Relaxed structures: Yb on InAlAs2(110)

The contact is strained to fit the semiconductor's face, in one or more orientations, and the learned potential PET-MAD chose the terminations. DFT then relaxed each cell, with the semiconductor's middle held.

A periodic cell with two interfaces (Al20As45In19Yb28), relaxed in r2SCAN:
112
Lattice="4.1556 5.9013 0 -8.3112 5.9013 0 1.2192 0.0385 40.91" pbc="T T T"
Al -4.156 5.901 1.039
Al 0 5.901 1.039
Al 4.156 5.901 1.039
As -6.233 7.249 1.039
As -2.078 7.249 1.039
As 2.078 7.249 1.039
In -2.078 2.951 3.117
In 2.078 2.951 3.117
As -4.156 4.554 3.117
As 0 4.554 3.117
In -2.078 8.852 3.117
As -4.156 10.455 3.117
Al -4.156 5.901 5.194
Al 0 5.901 5.194
Al 4.156 5.901 5.194
As -6.233 7.249 5.194
As -2.078 7.249 5.194
As 2.078 7.249 5.194
In 2.086 2.972 7.246
As -4.138 10.454 7.248
As -4.218 4.508 7.258
As -0.01 4.576 7.28
In -2.113 2.939 7.353
In -2.107 8.741 7.37
Al 4.088 6.009 9.247
Al -4.211 5.725 9.407
Al 0.143 5.887 9.4
As -6.228 7.242 9.365
As -2.13 7.108 9.522
As 2.112 7.464 9.656
In 1.545 3.487 10.801
As -4.306 10.557 11.237
Al -2.523 8.812 11.302
As -4.496 4.231 11.353
Yb -1.682 3.89 11.699
Yb 1.611 6.052 12.406
Yb -6.305 6.199 12.458
As 1.835 3.133 13.534
In -3.633 7.521 13.47
As -0.979 5.832 13.748
Yb -0.723 8.681 13.77
As -2.043 2.083 14.681
Al -0.137 3.756 14.813
As -6.1 4.934 15.235
Yb 3.437 5.035 15.278
Yb -3.18 5.165 15.486
Yb -5.987 7.632 16.051
In -2.951 8.435 16.372
Yb -0.073 6.788 16.577
As 0.999 4.149 17.03
Yb -1.042 2.157 17.568
As -2.828 4.335 18.18
Yb -5.731 4.618 18.254
Yb 3.187 4.307 18.813
Yb -3.199 7.048 19.088
Yb -0.478 4.847 19.835
Yb 0.68 8.376 20.275
Yb 1.278 1.416 20.664
Yb -2.915 9.334 21.907
Yb 2.361 5.439 22.183
Yb -4.192 5.587 22.471
Yb -0.962 3.044 23.319
In -7.385 6.145 23.687
Yb -0.215 7.318 23.82
As -3.021 7.571 24.179
As 0.868 4.813 24.533
Yb -5.657 8.5 24.895
As -2.683 2.894 25.637
Yb -2.226 9.869 25.652
Yb 2.866 6.226 26.095
Yb -3.244 5.61 26.163
Yb -0.126 3.864 27.075
As 2.94 3.676 27.669
As -5.178 4.814 28.089
As -1.392 6.327 28.085
Yb 0.595 8.406 28.366
As -0.927 1.598 28.955
Yb -6.454 7.106 28.992
Yb -2.953 8.837 29.097
Al -3.577 5.945 29.656
Al 2.997 5.119 29.757
Al -0.98 6.36 30.491
In -0.53 2.828 31.337
As 0.992 5.064 31.274
In -5.053 8.288 31.393
As -3.171 10.595 31.385
In -0.925 8.92 31.503
As -2.738 4.522 31.551
As -0.822 1.421 33.577
Al -7.137 5.861 33.592
Al 1.211 6.004 33.61
Al -2.904 5.902 33.65
As -5.008 7.154 33.731
As -0.879 7.336 33.668
In -0.859 2.989 35.715
As -2.936 4.592 35.715
As 1.219 4.592 35.715
In -5.014 8.89 35.715
In -0.859 8.89 35.715
As -2.936 10.493 35.715
Al -7.092 5.94 37.793
Al -2.936 5.94 37.793
Al 1.219 5.94 37.793
As -5.014 7.288 37.793
As -0.859 7.288 37.793
As 3.297 7.288 37.793
In -0.859 2.989 39.871
As -2.936 4.592 39.871
As 1.219 4.592 39.871
In -5.014 8.89 39.871
In -0.859 8.89 39.871
As -2.936 10.493 39.871
